Relaxed surfaces of Fe3Rh2Ir3 (P4/mmm)

Miller indices refer to the conventional cell with roughly a = 2.8 Å, c = 13.9 Å. A slab's termination, or an adsorbate's site, needn't be the most stable one. Unless it was free, the lattice is the bulk crystal's, which may come from another functional.

A (104) slab (30 Fe, 30 Ir and 20 Rh atoms), relaxed in r2SCAN:
80
Lattice="5.4985 0 0 0 17.9626 0 0 0 23.1928" pbc="T T F"
Fe 0 1.14 7.134
Fe 2.749 1.14 7.134
Fe 0 14.639 7.166
Fe 2.749 14.639 7.166
Rh 1.375 16.876 7.175
Rh 4.124 16.876 7.175
Ir 1.375 3.367 7.308
Ir 4.124 3.367 7.308
Fe 0 10.163 7.333
Fe 2.749 10.163 7.333
Rh 1.375 12.416 7.262
Rh 4.124 12.416 7.262
Ir 0 5.66 7.388
Ir 2.749 5.66 7.388
Ir 1.375 7.968 7.489
Ir 4.124 7.968 7.489
Ir 1.375 1.595 9.312
Ir 4.124 1.595 9.312
Fe 0 12.918 9.336
Fe 2.749 12.918 9.336
Rh 1.375 15.119 9.281
Rh 4.124 15.119 9.281
Fe 0 17.341 9.257
Fe 2.749 17.341 9.257
Rh 1.375 10.713 9.444
Rh 4.124 10.713 9.444
Ir 0 3.941 9.502
Ir 2.749 3.941 9.502
Ir 1.375 6.303 9.625
Ir 4.124 6.303 9.625
Fe 0 8.531 9.581
Fe 2.749 8.531 9.581
Fe 0 15.623 11.434
Fe 2.749 15.623 11.434
Rh 1.375 13.413 11.479
Rh 4.124 13.413 11.479
Ir 1.375 17.862 11.458
Ir 4.124 17.862 11.458
Ir 0 2.249 11.596
Ir 2.749 2.249 11.596
Fe 0 11.23 11.596
Fe 2.749 11.23 11.596
Ir 1.375 4.598 11.735
Ir 4.124 4.598 11.735
Rh 1.375 9.047 11.714
Rh 4.124 9.047 11.714
Fe 0 6.838 11.759
Fe 2.749 6.838 11.759
Fe 0 13.929 13.612
Fe 2.749 13.929 13.612
Ir 1.375 16.157 13.568
Ir 4.124 16.157 13.568
Ir 0 0.557 13.691
Ir 2.749 0.557 13.691
Rh 1.375 11.748 13.749
Rh 4.124 11.748 13.749
Ir 1.375 2.903 13.88
Ir 4.124 2.903 13.88
Fe 0 5.119 13.936
Fe 2.749 5.119 13.936
Rh 1.375 7.341 13.912
Rh 4.124 7.341 13.912
Fe 0 9.542 13.857
Fe 2.749 9.542 13.857
Ir 1.375 14.492 15.704
Ir 4.124 14.492 15.704
Ir 0 16.8 15.805
Ir 2.749 16.8 15.805
Ir 1.375 1.131 15.885
Ir 4.124 1.131 15.885
Rh 1.375 10.044 15.931
Rh 4.124 10.044 15.931
Fe 0 12.297 15.86
Fe 2.749 12.297 15.86
Rh 1.375 5.584 16.018
Rh 4.124 5.584 16.018
Fe 0 7.822 16.026
Fe 2.749 7.822 16.026
Fe 0 3.358 16.059
Fe 2.749 3.358 16.059

A (103) slab (30 Fe, 30 Ir and 20 Rh atoms), relaxed in r2SCAN with the first 28 atoms held:
80
Lattice="5.4985 0 0 2.7492 16.424 0 0 0 25.9039" pbc="T T F"
Ir 1.375 3.804 10.969
Ir 4.124 3.804 10.969
Fe 2.749 1.59 11.273
Fe 5.498 1.59 11.273
Rh 4.124 15.843 11.602
Rh 6.873 15.843 11.602
Fe 2.749 13.663 11.925
Fe 5.498 13.663 11.925
Rh 4.124 11.482 12.248
Rh 6.873 11.482 12.248
Fe 2.749 9.312 12.577
Fe 5.498 9.312 12.577
Ir 1.375 7.097 12.881
Ir 4.124 7.097 12.881
Ir 2.749 4.761 13.114
Ir 5.498 4.761 13.114
Ir 1.375 2.424 13.346
Ir 4.124 2.424 13.346
Fe 2.749 0.209 13.65
Fe 5.498 0.209 13.65
Rh 4.124 14.463 13.979
Rh 6.873 14.463 13.979
Fe 2.749 12.282 14.302
Fe 5.498 12.282 14.302
Rh 4.124 10.102 14.626
Rh 6.873 10.102 14.626
Fe 2.749 7.931 14.955
Fe 5.498 7.931 14.955
Fe 2.749 16.392 7.283
Fe 5.498 16.392 7.283
Rh 4.124 14.293 7.536
Rh 6.873 14.293 7.536
Fe 2.749 12.029 7.838
Fe 5.498 12.029 7.838
Ir 4.124 9.856 8.216
Ir 6.873 9.856 8.216
Ir 2.749 7.545 8.434
Ir 5.498 7.545 8.434
Ir 1.375 5.265 8.697
Ir 4.124 5.265 8.697
Fe 2.749 3.067 8.837
Fe 5.498 3.067 8.837
Rh 1.375 0.9 9.164
Rh 4.124 0.9 9.164
Fe 2.749 15.075 9.553
Fe 5.498 15.075 9.553
Rh 4.124 12.873 9.853
Rh 6.873 12.873 9.853
Fe 2.749 10.71 10.205
Fe 5.498 10.71 10.205
Ir 4.124 8.494 10.542
Ir 6.873 8.494 10.542
Ir 2.749 6.139 10.783
Ir 5.498 6.139 10.783
Ir 1.375 5.742 15.28
Ir 4.124 5.742 15.28
Ir 2.749 3.397 15.448
Ir 5.498 3.397 15.448
Ir 1.375 1.038 15.681
Ir 4.124 1.038 15.681
Fe 2.749 15.241 16.016
Fe 5.498 15.241 16.016
Rh 4.124 13.063 16.355
Rh 6.873 13.063 16.355
Fe 2.749 10.83 16.74
Fe 5.498 10.83 16.74
Rh 4.124 8.655 16.996
Rh 6.873 8.655 16.996
Fe 2.749 6.494 17.372
Fe 5.498 6.494 17.372
Ir 1.375 4.273 17.53
Ir 4.124 4.273 17.53
Ir 2.749 1.99 17.79
Ir 5.498 1.99 17.79
Ir 4.124 16.104 18.006
Ir 6.873 16.104 18.006
Fe 2.749 13.933 18.374
Fe 5.498 13.933 18.374
Rh 4.124 11.774 18.653
Rh 6.873 11.774 18.653

A (102) slab (30 Fe, 30 Ir and 20 Rh atoms), relaxed in r2SCAN:
80
Lattice="5.4985 0 0 0 15.2301 0 0 0 27.0756" pbc="T T F"
Fe 0 9.881 7.273
Fe 2.749 9.881 7.273
Rh 1.375 0.131 7.779
Rh 4.124 0.131 7.779
Ir 1.375 7.887 7.938
Ir 4.124 7.887 7.938
Fe 0 13.291 8.323
Fe 2.749 13.291 8.323
Ir 0 5.661 8.531
Ir 2.749 5.661 8.531
Rh 1.375 11.19 8.948
Rh 4.124 11.19 8.948
Ir 1.375 3.43 9.09
Ir 4.124 3.43 9.09
Fe 0 1.278 9.564
Fe 2.749 1.278 9.564
Fe 0 9.077 9.771
Fe 2.749 9.077 9.771
Rh 1.375 14.335 10.244
Rh 4.124 14.335 10.244
Ir 1.375 6.943 10.473
Ir 4.124 6.943 10.473
Fe 0 12.241 10.909
Fe 2.749 12.241 10.909
Ir 0 4.639 11.024
Ir 2.749 4.639 11.024
Ir 1.375 2.347 11.553
Ir 4.124 2.347 11.553
Rh 1.375 10.173 11.642
Rh 4.124 10.173 11.642
Fe 0 0.21 12.151
Fe 2.749 0.21 12.151
Fe 0 8.079 12.359
Fe 2.749 8.079 12.359
Rh 1.375 13.335 12.823
Rh 4.124 13.335 12.823
Ir 1.375 5.919 12.98
Ir 4.124 5.919 12.98
Ir 0 3.645 13.538
Ir 2.749 3.645 13.538
Fe 0 11.26 13.538
Fe 2.749 11.26 13.538
Ir 1.375 1.371 14.095
Ir 4.124 1.371 14.095
Rh 1.375 9.185 14.253
Rh 4.124 9.185 14.253
Fe 0 14.441 14.716
Fe 2.749 14.441 14.716
Fe 0 7.08 14.924
Fe 2.749 7.08 14.924
Rh 1.375 12.347 15.434
Rh 4.124 12.347 15.434
Ir 1.375 4.943 15.522
Ir 4.124 4.943 15.522
Ir 0 2.651 16.051
Ir 2.749 2.651 16.051
Fe 0 10.279 16.167
Fe 2.749 10.279 16.167
Ir 1.375 0.346 16.602
Ir 4.124 0.346 16.602
Rh 1.375 8.184 16.832
Rh 4.124 8.184 16.832
Fe 0 13.443 17.305
Fe 2.749 13.443 17.305
Fe 0 6.012 17.512
Fe 2.749 6.012 17.512
Ir 1.375 3.86 17.986
Ir 4.124 3.86 17.986
Rh 1.375 11.33 18.128
Rh 4.124 11.33 18.128
Ir 0 1.629 18.545
Ir 2.749 1.629 18.545
Fe 0 9.229 18.753
Fe 2.749 9.229 18.753
Ir 1.375 14.632 19.138
Ir 4.124 14.632 19.138
Rh 1.375 7.159 19.297
Rh 4.124 7.159 19.297
Fe 0 12.639 19.803
Fe 2.749 12.639 19.803

A (001) slab (6 Fe, 6 Ir and 4 Rh atoms), relaxed in r2SCAN with the first 8 atoms held:
16
Lattice="3.888 0 0 0 3.888 0 0 0 26.8196" pbc="T T F"
Fe 0 0 10.605
Fe 1.944 1.944 10.605
Ir 1.944 0 12.367
Ir 0 1.944 12.367
Ir 0 0 14.271
Ir 1.944 1.944 14.271
Ir 1.944 0 16.176
Ir 0 1.944 16.176
Fe 0 0 7.22
Fe 1.944 1.944 7.22
Rh 1.944 0 8.821
Rh 0 1.944 8.821
Fe 0 0 17.998
Fe 1.944 1.944 17.998
Rh 1.944 0 19.627
Rh 0 1.944 19.627
